Relaxed point defects in HfMo2O8 (P-31c)

Each is one defect in a periodic cell, named by the atoms that it adds and removes. Nearby atoms may have rearranged, and its site needn't be the most stable one. Unless it was free, the lattice is the bulk crystal's, which may come from another functional.

P in place of one Mo atom (Hf6Mo11O48P, charge +2, atomic moments summing to 0.8 μB), loosely relaxed in r2SCAN+rVV10:
66
Lattice="-5.0343 -8.7196 0 -10.0686 0 0 0 0 -11.401" pbc="T T T"
Hf -5.117 -2.8 -11.058
Hf -0.081 -0.099 -11.068
O -11.02 -7.272 -10.758
O -11.036 -4.363 -10.752
O -8.42 -5.803 -10.656
O -5.926 -7.243 -10.025
O -5.936 -4.372 -10.012
O -0.932 -1.523 -9.972
O -5.978 -1.378 -9.966
O -13.492 -8.692 -9.916
O -3.417 -2.928 -9.913
Mo -11.741 -8.48 -9.654
Mo -11.736 -3.137 -9.655
Mo -6.926 -5.811 -9.647
O -12.884 -5.847 -9.179
O -8.608 -8.172 -9.039
O -8.647 -3.438 -9.032
O -11.477 -8.117 -8.016
O -7.246 -5.814 -7.978
O -11.482 -3.519 -8.021
Mo -13.23 -5.813 -7.509
Mo -8.386 -8.509 -7.388
Mo -8.395 -3.106 -7.383
O -4.128 -4.363 -7.181
O -6.641 -8.69 -7.065
O -14.21 -7.239 -7.122
O -6.645 -2.935 -7.096
O -4.093 -1.392 -7.057
O -9.126 -1.501 -7.036
O -11.775 -5.812 -6.421
O -9.124 -7.259 -6.337
O -9.116 -4.356 -6.319
Hf -4.932 -2.871 -5.976
Hf -9.967 -0.034 -5.938
Hf -10.156 -5.812 -5.339
O -5.735 -7.117 -4.868
O -5.722 -4.545 -4.95
O -13.355 -8.598 -4.7
O -3.299 -3.035 -4.724
O -5.811 -1.506 -4.725
O -10.846 -1.417 -4.704
O -10.845 -7.337 -4.155
O -8.048 -5.808 -4.236
P -5.696 -5.808 -4.194
O -10.867 -4.303 -4.151
Mo -1.7 -2.764 -3.955
Mo -6.712 -0.157 -3.957
O -8.205 -2.513 -3.383
O -3.19 -0.407 -3.381
O -7.118 -5.772 -3.251
O -4.561 -5.779 -3.146
O -1.859 -2.561 -2.272
O -6.853 -0.372 -2.274
O -11.878 -5.807 -1.673
Mo -8.289 -2.768 -1.706
Mo -3.264 -0.134 -1.706
Mo -3.544 -5.804 -1.555
O -9.198 -7.317 -1.524
O -9.209 -4.29 -1.516
O -6.651 -8.605 -1.019
O -6.647 -3.032 -1.009
O -9.201 -1.454 -0.884
O -4.174 -1.435 -0.864
O -14.128 -7.223 -0.727
O -4.061 -4.403 -0.701
Hf -10.041 -5.81 -0.417

Cd in place of one Hf atom (CdHf5Mo12O48, charge -2), loosely relaxed in r2SCAN+rVV10:
66
Lattice="-5.0343 -8.7196 0 -10.0686 0 0 0 0 -11.401" pbc="T T T"
Cd -5.036 -2.906 -10.774
O -10.898 -7.265 -10.469
O -8.399 -5.812 -10.472
O -10.904 -4.38 -10.457
O -5.824 -7.263 -10.384
O -0.865 -1.422 -10.394
O -8.411 -0.044 -10.389
Mo -11.879 -8.47 -9.575
Mo -6.865 -6.054 -9.578
O -6.009 -4.556 -9.557
Mo -11.463 -2.921 -9.576
O -3.12 -2.934 -9.56
O -5.976 -1.24 -9.55
O -8.273 -8.487 -9.218
O -13.279 -6.03 -9.217
O -8.651 -2.929 -9.217
O -12.117 -8.011 -7.905
O -7.146 -6.486 -7.908
O -10.952 -2.938 -7.905
Mo -8.3 -8.557 -7.514
Mo -13.329 -5.972 -7.513
Mo -8.576 -2.908 -7.513
O -4.155 -4.448 -7.19
O -6.811 -2.896 -7.185
O -4.13 -1.377 -7.186
O -4.338 -7.199 -6.757
O -9.106 -1.359 -6.767
O -1.662 -0.15 -6.76
O -9.384 -7.343 -6.742
O -11.739 -5.642 -6.736
O -9.089 -4.448 -6.733
Hf -5.033 -2.907 -6.158
Hf -10.068 -5.814 -5.576
Hf 0 0 -5.581
O -5.904 -4.362 -4.991
O -3.338 -2.934 -4.99
O -5.853 -1.428 -4.987
O -13.407 -8.703 -4.41
O -10.936 -7.281 -4.413
O -5.898 -7.266 -4.402
O -8.363 -5.837 -4.415
O -10.905 -4.331 -4.408
O -10.896 -1.48 -4.41
Mo -6.625 -5.672 -4.02
Mo -1.844 -2.903 -4.02
Mo -6.631 -0.148 -4.021
O -3.737 -5.327 -3.372
O -7.785 -2.83 -3.373
O -3.588 -0.57 -3.372
O -6.509 -5.389 -2.349
O -2.146 -2.938 -2.349
O -6.449 -0.392 -2.35
Mo -3.446 -5.686 -1.714
Mo -8.239 -2.898 -1.714
Mo -3.427 -0.139 -1.714
O -6.709 -8.664 -1.352
O -14.223 -7.302 -1.36
O -9.236 -7.255 -1.446
O -11.74 -5.815 -1.441
O -9.24 -4.37 -1.439
O -9.284 -1.474 -1.361
O -4.135 -4.505 -0.658
O -6.872 -2.886 -0.657
O -4.112 -1.323 -0.657
Hf -10.071 -5.815 -0.275
Hf -0.001 -0.001 -0.201

Cd in place of one Hf atom (CdHf5Mo12O48), loosely relaxed in r2SCAN+rVV10:
66
Lattice="-5.0343 -8.7196 0 -10.0686 0 0 0 0 -11.401" pbc="T T T"
Mo -2.137 -2.988 -10.975
O -11.083 -4.352 -10.864
O -1.035 -1.617 -10.761
O -10.943 -7.216 -10.466
Cd -5.269 -3.025 -10.476
O -8.428 -5.904 -10.393
O -8.427 -0.089 -10.293
O -5.897 -7.538 -10.176
Mo -11.876 -8.435 -9.535
O -5.972 -4.829 -9.525
O -3.029 -3.027 -9.521
O -5.922 -1.184 -9.542
Mo -6.921 -6.271 -9.446
O -8.296 -8.427 -9.078
O -13.232 -6.029 -9.118
O -8.634 -3.036 -9.01
O -12.052 -8.014 -7.858
O -7.17 -6.506 -7.741
Mo -8.282 -8.598 -7.37
Mo -13.249 -5.956 -7.413
Mo -8.375 -2.93 -7.343
O -6.599 -2.894 -7.075
O -4.061 -1.438 -7.074
O -4.03 -4.423 -7.039
O -4.252 -7.199 -6.657
O -9.137 -1.437 -6.725
O -1.621 -0.194 -6.673
O -11.643 -5.646 -6.648
O -9.333 -7.401 -6.532
O -9.122 -4.349 -6.545
Hf -4.896 -2.927 -5.933
Hf -15.061 -8.714 -5.528
Hf -10.016 -5.839 -5.433
O -5.802 -4.411 -4.855
O -5.704 -1.419 -4.793
O -3.208 -2.91 -4.694
O -8.337 -0.046 -4.386
O -10.937 -7.258 -4.279
O -5.835 -7.298 -4.3
O -8.307 -5.831 -4.28
O -10.77 -1.552 -4.29
O -10.864 -4.366 -4.174
Mo -6.562 -5.706 -3.897
Mo -6.613 -0.142 -3.929
Mo -1.699 -2.908 -3.761
O -3.241 -0.34 -3.511
O -7.686 -2.858 -3.311
O -3.655 -5.236 -3.183
O -6.507 -0.35 -2.25
O -6.396 -5.419 -2.228
O -1.9 -2.843 -1.999
Mo -3.309 -0.141 -1.827
Mo -8.173 -2.917 -1.669
Mo -3.334 -5.632 -1.564
O -9.2 -7.35 -1.485
O -11.684 -5.998 -1.506
O -6.638 -8.552 -1.383
O -9.177 -4.401 -1.427
O -4.415 -1.655 -1.37
O -9.181 -1.452 -1.343
O -4.211 -7.118 -1.124
O -6.828 -2.958 -0.581
O -3.623 -4.222 -0.425
Hf -9.964 -5.884 -0.278
O -3.487 -1.457 -0.224
Hf -10.025 -0.03 -0.161

Cd in place of one Hf atom (CdHf5Mo12O48, charge +2), loosely relaxed in r2SCAN+rVV10:
66
Lattice="-5.0343 -8.7196 0 -10.0686 0 0 0 0 -11.401" pbc="T T T"
O -3.342 -3.967 -11.291
O -0.956 -1.588 -10.972
O -6.025 -7.496 -10.619
O -8.265 -5.677 -10.611
O -10.751 -4.392 -10.646
O -10.845 -7.243 -10.482
Cd -5.461 -3.004 -10.504
O -13.534 -8.682 -10.378
Mo -1.785 -3.068 -10.395
O -3.504 -1.392 -10.154
Mo -6.855 -6.246 -9.72
Mo -11.95 -8.362 -9.568
O -6.166 -1.196 -9.561
O -5.807 -4.885 -9.453
O -3.218 -0.115 -9.5
O -13.136 -6.063 -9.208
O -8.75 -3.033 -9.087
O -1.948 -2.969 -8.727
O -7.423 -6.924 -8.188
O -12.105 -8.015 -7.875
Mo -13.315 -5.992 -7.494
Mo -8.355 -8.64 -7.443
Mo -8.519 -2.966 -7.416
O -4.183 -1.454 -7.33
O -4.097 -4.45 -7.193
O -6.741 -3.003 -7.146
O -4.399 -7.23 -6.835
O -9.258 -1.458 -6.79
O -9.276 -4.404 -6.65
O -9.362 -7.506 -6.565
O -11.789 -5.738 -6.578
O -1.844 -0.23 -6.572
Hf -5.008 -2.983 -6.074
Hf -15.054 -8.715 -5.569
Hf -10.139 -5.784 -5.389
O -5.792 -1.414 -5.004
O -5.722 -4.455 -4.904
O -3.27 -2.83 -4.917
O -8.339 -0.03 -4.451
O -5.871 -7.288 -4.397
O -8.359 -5.839 -4.402
O -10.869 -1.54 -4.402
O -10.907 -7.285 -4.239
O -10.999 -4.356 -4.134
Mo -6.618 -5.713 -3.985
Mo -6.596 -0.183 -3.997
Mo -1.854 -2.84 -3.864
O -7.706 -3.08 -3.494
O -3.7 -0.522 -3.248
O -3.712 -4.72 -2.748
O -6.484 -5.508 -2.31
O -6.477 -0.556 -2.346
O -2.23 -2.455 -2.17
O -6.457 -8.587 -1.771
Mo -8.14 -3.013 -1.841
Mo -3.119 -0.308 -1.685
O -9.231 -4.413 -1.534
O -9.049 -1.46 -1.532
O -11.669 -5.822 -1.449
O -8.917 -7.466 -1.283
Mo -3.276 -5.343 -1.248
O -4.157 -6.862 -1.029
O -6.738 -3.126 -0.812
Hf -9.899 -5.951 -0.363
Hf -9.891 -0.045 -0.399
O -4.047 -1.214 -0.119

Cd in place of one Hf atom (CdHf5Mo12O48, charge -1, atomic moments summing to 0.8 μB), loosely relaxed in r2SCAN+rVV10:
66
Lattice="-5.0343 -8.7196 0 -10.0686 0 0 0 0 -11.401" pbc="T T T"
Cd -5.033 -2.914 -10.799
O -10.869 -7.319 -10.572
O -8.36 -0.073 -10.555
O -8.385 -5.834 -10.503
O -10.895 -1.449 -10.458
O -5.809 -7.3 -10.404
O -10.896 -4.417 -10.437
Mo -11.887 -8.468 -9.707
Mo -6.851 -6.076 -9.608
O -5.978 -4.587 -9.595
Mo -11.448 -2.923 -9.603
O -3.105 -2.94 -9.603
O -5.994 -1.225 -9.532
O -8.254 -8.492 -9.199
O -8.665 -2.922 -9.193
O -13.157 -6.261 -9.131
O -12.198 -7.929 -7.989
O -7.132 -6.483 -7.929
O -10.967 -2.915 -7.92
Mo -8.293 -8.527 -7.495
Mo -8.608 -2.894 -7.49
Mo -13.357 -5.94 -7.372
O -4.163 -4.412 -7.296
O -6.838 -2.891 -7.167
O -4.128 -1.347 -7.166
O -9.409 -7.309 -6.752
O -9.12 -1.324 -6.756
O -9.145 -4.422 -6.694
O -1.662 -0.097 -6.706
O -4.317 -7.128 -6.577
O -11.819 -5.659 -6.557
Hf -5.059 -2.864 -6.144
Hf -10.017 -5.818 -5.491
Hf -0.027 -0.045 -5.488
O -5.847 -4.407 -5.036
O -3.33 -2.976 -5.032
O -5.867 -1.43 -4.983
O -13.394 -8.712 -4.376
O -10.913 -7.294 -4.361
O -8.323 -5.838 -4.379
O -10.921 -1.517 -4.367
O -5.884 -7.285 -4.313
O -10.893 -4.358 -4.327
Mo -6.576 -5.664 -3.996
Mo -1.877 -2.95 -3.997
Mo -6.623 -0.154 -3.979
O -3.706 -5.289 -3.39
O -7.704 -2.845 -3.385
O -3.693 -0.59 -3.386
O -6.451 -5.331 -2.337
O -2.231 -2.945 -2.338
O -6.465 -0.411 -2.309
Mo -3.439 -5.677 -1.733
Mo -8.215 -2.868 -1.742
Mo -3.476 -0.136 -1.741
O -9.228 -7.226 -1.496
O -9.232 -4.335 -1.471
O -9.29 -1.453 -1.463
O -6.74 -8.683 -1.428
O -14.244 -7.288 -1.412
O -11.736 -5.822 -1.447
O -4.115 -4.515 -0.65
O -6.897 -2.839 -0.624
O -4.16 -1.271 -0.633
Hf -10.041 -5.774 -0.329
Hf -0.048 -0.005 -0.302

Cd in place of one Hf atom (CdHf5Mo12O48, charge +1, atomic moments summing to 0.9 μB), loosely relaxed in r2SCAN+rVV10:
66
Lattice="-5.0343 -8.7196 0 -10.0686 0 0 0 0 -11.401" pbc="T T T"
Mo -2.256 -3.087 -11.117
O -1.243 -1.643 -11.033
O -11.197 -4.341 -10.653
O -6.129 -7.469 -10.525
O -11.153 -7.149 -10.399
O -8.678 -0.002 -10.315
Cd -5.452 -2.985 -10.23
O -8.661 -5.933 -10.029
O -3.271 -2.875 -9.746
O -6.132 -4.864 -9.55
O -6.132 -1.066 -9.594
Mo -12.125 -8.355 -9.51
Mo -7 -6.349 -9.432
O -8.089 -8.569 -9.02
O -13.447 -6.157 -9.025
O -8.626 -2.692 -8.92
O -12.206 -8.043 -7.794
O -6.91 -6.694 -7.723
Mo -8.083 -8.657 -7.303
Mo -13.214 -6.007 -7.331
Mo -8.25 -2.845 -7.28
O -6.451 -2.912 -7.163
O -3.904 -1.471 -6.989
O -3.925 -4.428 -6.947
O -11.52 -5.634 -6.849
O -8.976 -4.372 -6.684
O -9.178 -7.421 -6.578
O -1.452 -0.277 -6.513
O -8.927 -1.456 -6.38
O -14.173 -7.171 -6.327
Hf -4.826 -2.944 -5.907
Hf -9.917 -5.824 -5.593
Hf -14.963 -8.717 -5.288
O -5.802 -1.375 -4.907
O -5.758 -4.378 -4.807
O -11.019 -7.205 -4.504
O -3.204 -2.793 -4.541
O -8.302 -5.758 -4.305
O -10.824 -4.362 -4.341
O -5.844 -7.271 -4.187
O -10.781 -1.55 -4.078
O -8.256 -0.062 -3.994
Mo -6.57 -5.661 -3.861
Mo -6.479 -0.079 -3.915
O -8.546 -8.53 -3.728
Mo -11.721 -2.991 -3.704
O -3.51 -5.277 -3.275
O -7.698 -2.947 -3.249
O -5.855 -0.242 -2.282
O -6.413 -5.373 -2.191
Mo -8.56 -8.707 -2.047
O -4.127 -2.013 -1.979
O -1.816 -3.098 -1.927
Mo -13.379 -5.741 -1.652
Mo -8.117 -2.925 -1.591
O -1.814 -0.048 -1.646
O -11.657 -6.081 -1.448
O -9.069 -7.191 -1.285
O -4.27 -7.224 -1.347
O -9.107 -1.436 -1.342
O -9.142 -4.354 -1.147
O -3.886 -1.647 -0.696
O -6.679 -2.821 -0.623
O -3.667 -4.377 -0.498
Hf -0.072 -0.035 -0.31
Hf -10.026 -5.846 -0.098

V in place of one Mo atom (Hf6Mo11O48V, charge -1), loosely relaxed in r2SCAN+rVV10:
66
Lattice="-5.0343 -8.7196 0 -10.0686 0 0 0 0 -11.401" pbc="T T T"
Hf -5.055 -2.913 -11.305
Hf -5.062 -8.707 -11.239
O -10.921 -7.334 -10.66
O -8.43 -5.839 -10.68
O -10.898 -4.328 -10.62
O -5.904 -4.397 -10.166
O -5.919 -7.251 -10.069
O -3.384 -2.946 -10.103
O -5.942 -1.483 -10.09
O -0.925 -1.459 -10.091
O -8.41 -0.01 -10.062
Mo -11.692 -8.619 -9.693
Mo -6.919 -5.804 -9.733
Mo -11.713 -3.041 -9.693
O -8.685 -8.362 -9.061
O -8.623 -3.34 -9.054
O -12.82 -5.802 -9.036
O -7.227 -5.763 -8.061
O -11.505 -8.345 -8.023
O -11.55 -3.293 -8.018
Mo -8.458 -8.601 -7.387
Mo -13.167 -5.789 -7.363
Mo -8.434 -3.018 -7.388
O -9.188 -1.443 -7.051
O -1.663 -0.002 -7.093
O -14.182 -7.221 -7.017
O -4.108 -4.348 -7.035
O -6.685 -2.857 -7.048
O -4.153 -1.439 -6.94
O -9.179 -7.266 -6.441
O -11.68 -5.791 -6.389
O -9.172 -4.298 -6.379
Hf -5.04 -8.656 -5.872
Hf -5.039 -2.98 -5.814
Hf -9.917 -5.808 -5.199
O -5.908 -4.429 -4.772
O -10.851 -1.492 -4.75
O -13.384 -8.682 -4.74
O -5.915 -7.277 -4.743
O -3.328 -2.994 -4.66
O -5.817 -1.469 -4.636
O -10.874 -7.321 -4.16
O -8.256 -5.833 -4.082
O -10.879 -4.328 -4.113
V -6.512 -5.844 -3.971
Mo -1.705 -2.793 -3.946
Mo -6.762 -0.115 -3.948
O -3.527 -5.889 -3.544
O -8.289 -2.566 -3.445
O -3.188 -0.324 -3.449
O -5.984 -5.827 -2.391
O -1.826 -2.499 -2.269
O -6.951 -0.335 -2.266
Mo -3.648 -5.82 -1.853
Mo -8.389 -2.809 -1.765
Mo -3.319 -0.065 -1.772
O -9.27 -7.268 -1.565
O -9.275 -4.338 -1.525
O -11.965 -5.803 -1.39
O -4.184 -4.234 -1.167
O -6.753 -8.599 -1.006
O -14.256 -7.342 -1.049
O -6.765 -2.968 -1.041
O -9.334 -1.505 -0.991
O -4.274 -1.367 -0.999
Hf -10.177 -5.819 -0.418

V in place of one Mo atom (Hf6Mo11O48V, charge +1), loosely relaxed in r2SCAN+rVV10:
66
Lattice="-5.0343 -8.7196 0 -10.0686 0 0 0 0 -11.401" pbc="T T T"
Hf -0.103 -0.077 -11.163
Hf -5.151 -2.834 -11.066
O -11.067 -7.291 -10.76
O -8.507 -5.788 -10.706
O -11.129 -4.391 -10.74
O -5.999 -7.249 -10.116
O -0.984 -1.531 -10.09
O -6.008 -4.391 -10.035
O -6.039 -1.376 -10.002
O -13.555 -8.69 -9.937
O -3.479 -2.931 -9.863
Mo -11.8 -8.488 -9.659
Mo -7.006 -5.832 -9.711
Mo -11.781 -3.122 -9.672
O -8.59 -8.144 -9.051
O -12.806 -5.904 -9.094
O -8.667 -3.421 -9.054
O -11.508 -8.159 -8.014
O -7.293 -5.845 -8.031
O -11.464 -3.447 -8.036
Mo -8.273 -8.49 -7.414
Mo -13.047 -5.832 -7.406
Mo -8.307 -3.101 -7.423
O -6.533 -2.918 -7.277
O -6.512 -8.69 -7.181
O -3.949 -4.375 -7.103
O -3.97 -1.371 -7.072
O -9.008 -1.504 -7.004
O -14.059 -7.221 -6.948
O -11.522 -5.797 -6.432
O -8.963 -7.272 -6.3
O -8.972 -4.345 -6.323
Hf -4.886 -2.87 -6.048
Hf -9.922 -0.045 -5.912
Hf -9.915 -5.805 -5.241
O -5.881 -4.452 -5.131
O -5.823 -1.48 -4.864
O -5.883 -7.299 -4.849
O -10.864 -1.47 -4.762
O -3.319 -3.062 -4.712
O -13.371 -8.614 -4.598
O -10.812 -7.336 -4.196
V -6.157 -5.787 -4.172
O -10.826 -4.317 -4.16
O -8.04 -5.841 -4.005
Mo -1.7 -2.804 -3.981
Mo -6.667 -0.156 -3.993
O -8.205 -2.553 -3.405
O -3.305 -0.45 -3.391
O -4.549 -5.681 -3.147
O -7.327 -5.542 -2.761
O -1.849 -2.567 -2.303
O -6.69 -0.447 -2.318
O -11.932 -5.811 -1.734
Mo -8.334 -2.802 -1.73
Mo -3.342 -0.142 -1.72
Mo -3.63 -5.781 -1.61
O -9.294 -7.339 -1.53
O -9.375 -4.235 -1.502
O -6.716 -8.62 -1.076
O -6.718 -3.05 -0.975
O -9.195 -1.42 -0.969
O -14.223 -7.244 -0.825
O -4.196 -1.459 -0.846
O -4.12 -4.39 -0.685
Hf -10.166 -5.814 -0.468

V in place of one Mo atom (Hf6Mo11O48V, charge +3), loosely relaxed in r2SCAN+rVV10:
66
Lattice="-5.0343 -8.7196 0 -10.0686 0 0 0 0 -11.401" pbc="T T T"
Hf -9.991 -5.88 -11.251
Hf -4.895 -2.801 -10.827
O -5.854 -7.167 -10.726
O -10.872 -1.447 -10.677
O -8.359 -0.097 -10.561
O -10.977 -4.372 -10.251
O -10.951 -7.207 -10.102
O -8.347 -5.792 -10.075
O -5.856 -4.34 -9.871
O -5.832 -1.348 -9.823
Mo -11.486 -2.777 -9.653
O -3.204 -2.785 -9.732
Mo -11.919 -8.632 -9.584
Mo -6.61 -5.947 -9.647
O -8.79 -2.702 -9.331
O -7.726 -8.632 -9.067
O -3.746 -6.468 -9.018
O -6.492 -6.335 -7.997
O -11.085 -2.61 -7.985
O -12.266 -8.556 -7.926
Mo -8.649 -2.876 -7.64
Mo -8.205 -8.656 -7.44
Mo -3.608 -6.023 -7.383
O -6.889 -2.857 -7.371
O -4.295 -4.386 -7.255
O -4.191 -1.398 -7.264
O -9.301 -7.282 -7.099
O -9.224 -4.469 -7.109
O -11.93 -5.838 -7.023
O -9.185 -1.474 -6.571
Hf -5.166 -2.836 -6.254
O -1.78 -0.007 -6.303
O -4.383 -7.178 -6.224
Hf -10.216 -5.889 -5.969
Hf -10.026 -0.211 -5.408
O -6.178 -4.446 -5.314
O -3.451 -2.9 -5.024
O -11.017 -4.287 -4.878
O -6.025 -1.525 -4.933
O -8.526 -5.744 -4.709
O -10.997 -7.272 -4.649
V -7.147 -5.026 -4.123
Mo -1.94 -3.042 -4.131
O -0.957 -1.541 -4.129
O -8.423 -0.053 -4.147
Mo -6.63 -0.102 -4.022
O -3.682 -0.305 -3.352
O -6.273 -6.434 -3.311
O -4.183 -5.245 -3.334
O -7.73 -3.517 -3.241
O -5.513 -5.33 -2.731
O -2.323 -3.659 -2.532
O -6.313 -0.294 -2.365
Mo -3.409 -0.099 -1.691
Mo -3.222 -5.495 -1.613
Mo -8.13 -2.954 -1.555
O -9.041 -1.452 -1.529
O -1.627 -0.05 -1.519
O -13.994 -7.089 -1.339
O -11.603 -5.806 -1.243
O -9.113 -7.251 -1.091
O -9.1 -4.238 -0.892
O -4.043 -1.514 -0.775
O -6.616 -2.87 -0.692
Hf -15.054 -8.662 -0.352
O -3.947 -4.444 -0.445

V in place of one Mo atom (Hf6Mo11O48V, atomic moments summing to 0.8 μB), loosely relaxed in r2SCAN+rVV10:
66
Lattice="-5.0343 -8.7196 0 -10.0686 0 0 0 0 -11.401" pbc="T T T"
Hf -5.064 -8.711 -11.251
Hf -5.06 -2.913 -11.302
O -8.384 -5.838 -10.669
O -10.897 -7.326 -10.639
O -10.87 -4.333 -10.597
O -13.438 -8.704 -10.093
O -5.894 -7.259 -10.057
O -5.878 -4.401 -10.143
O -3.367 -2.954 -10.139
O -5.945 -1.486 -10.102
O -0.913 -1.453 -10.097
Mo -11.693 -8.618 -9.702
Mo -6.881 -5.812 -9.709
Mo -11.703 -3.038 -9.7
O -8.656 -8.327 -9.057
O -8.606 -3.343 -9.055
O -12.871 -5.802 -9.038
O -11.525 -8.358 -8.027
O -7.197 -5.776 -8.035
O -11.566 -3.28 -8.02
Mo -8.458 -8.573 -7.386
Mo -13.22 -5.796 -7.371
Mo -8.44 -3.044 -7.388
O -6.705 -8.684 -7.055
O -14.228 -7.231 -7.013
O -4.158 -4.361 -7.012
O -6.699 -2.898 -7.013
O -9.191 -1.456 -7.043
O -4.153 -1.43 -6.957
O -9.203 -7.254 -6.445
O -11.725 -5.804 -6.402
O -9.204 -4.326 -6.409
Hf -15.085 -8.713 -5.891
Hf -5.015 -2.916 -5.841
Hf -10.013 -5.807 -5.233
O -13.421 -8.658 -4.698
O -5.944 -7.262 -4.708
O -5.939 -4.413 -4.718
O -10.885 -1.472 -4.731
O -3.363 -3.003 -4.634
O -5.843 -1.469 -4.638
O -10.893 -7.328 -4.162
O -8.281 -5.825 -4.129
V -6.579 -5.834 -4.062
O -10.9 -4.312 -4.13
Mo -1.733 -2.783 -3.93
Mo -6.782 -0.12 -3.931
O -3.527 -5.876 -3.531
O -8.288 -2.559 -3.457
O -3.195 -0.333 -3.458
O -6.027 -5.83 -2.349
O -1.838 -2.517 -2.251
O -6.941 -0.33 -2.249
Mo -3.564 -5.815 -1.836
Mo -8.384 -2.81 -1.776
Mo -3.326 -0.075 -1.78
O -9.258 -7.267 -1.573
O -9.26 -4.346 -1.54
O -11.903 -5.794 -1.382
O -4.225 -4.264 -1.194
O -14.284 -7.315 -1.083
O -6.756 -2.999 -1.064
O -6.752 -8.587 -1.028
O -9.324 -1.505 -0.997
O -4.28 -1.376 -1.007
Hf -10.115 -5.82 -0.385

V in place of one Mo atom (Hf6Mo11O48V, charge +2, atomic moments summing to 0.8 μB), loosely relaxed in r2SCAN+rVV10:
66
Lattice="-5.0343 -8.7196 0 -10.0686 0 0 0 0 -11.401" pbc="T T T"
Hf -0.08 -0.051 -11.201
Hf -5.108 -2.821 -11.056
O -11.004 -7.275 -10.713
O -8.405 -5.799 -10.658
O -11.046 -4.378 -10.668
O -5.911 -7.23 -10.102
O -0.911 -1.488 -10.08
O -8.451 -0.022 -10.05
O -5.934 -4.364 -9.983
O -3.405 -2.899 -9.91
O -5.946 -1.387 -9.93
Mo -11.76 -8.511 -9.673
Mo -6.911 -5.82 -9.665
Mo -11.718 -3.07 -9.658
O -13.071 -5.895 -9.265
O -8.616 -8.142 -9.064
O -8.691 -3.512 -9.03
O -11.613 -8.124 -8.018
O -7.214 -5.884 -7.988
O -11.467 -3.375 -8.004
Mo -13.342 -5.86 -7.589
Mo -8.37 -8.478 -7.419
Mo -8.397 -3.161 -7.396
O -4.191 -4.388 -7.236
O -6.644 -2.936 -7.202
O -4.228 -7.275 -7.117
O -4.112 -1.348 -7.124
O -1.603 -0.024 -7.104
O -9.126 -1.56 -7.042
O -11.805 -5.778 -6.609
O -9.084 -7.243 -6.325
O -9.031 -4.416 -6.273
Hf -4.944 -2.84 -6.073
Hf -9.988 -0.112 -5.949
Hf -10.263 -5.822 -5.482
O -5.845 -4.457 -5.026
O -5.806 -7.251 -4.832
O -3.332 -3.048 -4.824
O -5.835 -1.483 -4.833
O -13.394 -8.633 -4.705
O -10.875 -1.464 -4.695
O -10.887 -7.312 -4.244
O -10.902 -4.354 -4.222
V -5.845 -5.791 -4.056
Mo -1.75 -2.825 -4.007
Mo -6.721 -0.151 -4.021
O -7.673 -5.815 -3.447
O -8.139 -2.601 -3.417
O -3.305 -0.427 -3.397
O -4.183 -5.69 -3.266
O -6.865 -5.677 -2.365
O -1.956 -2.661 -2.33
O -6.797 -0.393 -2.34
Mo -8.306 -2.759 -1.731
Mo -3.338 -0.122 -1.722
O -11.805 -5.783 -1.625
Mo -3.487 -5.757 -1.587
O -9.246 -7.295 -1.526
O -9.252 -4.254 -1.48
O -6.703 -8.601 -1.099
O -9.251 -1.398 -1.053
O -14.179 -7.213 -0.87
O -6.698 -2.983 -0.949
O -4.21 -1.419 -0.849
O -4.109 -4.371 -0.74
Hf -10.065 -5.793 -0.381

In in place of one Hf atom (Hf5InMo12O48, charge -1), loosely relaxed in r2SCAN+rVV10:
66
Lattice="-5.0343 -8.7196 0 -10.0686 0 0 0 0 -11.401" pbc="T T T"
In -5.046 -2.889 -10.896
O -10.867 -7.293 -10.469
O -8.366 -5.754 -10.5
O -5.817 -7.239 -10.391
O -10.952 -4.387 -10.442
O -0.869 -1.427 -10.406
O -8.39 -0.052 -10.418
O -5.911 -4.446 -9.707
O -3.25 -2.9 -9.729
O -5.936 -1.347 -9.693
Mo -11.837 -8.542 -9.631
Mo -6.809 -5.954 -9.639
Mo -11.566 -2.913 -9.627
O -8.277 -8.432 -9.182
O -13.229 -6.068 -9.193
O -8.716 -2.981 -9.169
O -12.042 -8.146 -7.96
O -7.068 -6.302 -7.973
O -11.167 -2.937 -7.953
Mo -8.319 -8.583 -7.485
Mo -13.316 -5.969 -7.492
Mo -8.539 -2.923 -7.475
O -4.132 -4.443 -7.191
O -6.773 -2.913 -7.2
O -4.147 -1.403 -7.193
O -4.29 -7.229 -6.756
O -9.143 -1.389 -6.779
O -1.661 -0.094 -6.765
O -9.319 -7.319 -6.699
O -11.723 -5.716 -6.704
O -9.146 -4.399 -6.661
Hf -5.019 -2.928 -6.124
Hf -10.064 -0.006 -5.575
Hf -10.065 -5.825 -5.514
O -5.892 -4.389 -4.974
O -3.332 -2.928 -4.959
O -5.855 -1.458 -4.957
O -10.926 -7.3 -4.367
O -5.885 -7.28 -4.389
O -8.361 -5.846 -4.356
O -10.894 -1.5 -4.424
O -8.364 -0.014 -4.417
O -10.913 -4.368 -4.332
Mo -6.617 -5.692 -3.995
Mo -1.833 -2.916 -3.995
Mo -6.63 -0.167 -4.001
O -3.67 -5.331 -3.366
O -7.806 -2.888 -3.357
O -3.626 -0.492 -3.367
O -6.453 -5.413 -2.325
O -2.151 -2.875 -2.324
O -6.489 -0.435 -2.327
Mo -3.456 -5.661 -1.699
Mo -8.237 -2.892 -1.7
Mo -3.448 -0.132 -1.704
O -9.234 -7.25 -1.418
O -11.764 -5.809 -1.395
O -9.267 -4.33 -1.411
O -9.259 -1.45 -1.378
O -6.731 -8.673 -1.346
O -14.245 -7.264 -1.349
O -4.159 -4.416 -0.682
O -4.178 -1.349 -0.671
O -6.838 -2.911 -0.639
Hf -5.044 -8.714 -0.197
Hf -10.075 -5.801 -0.242
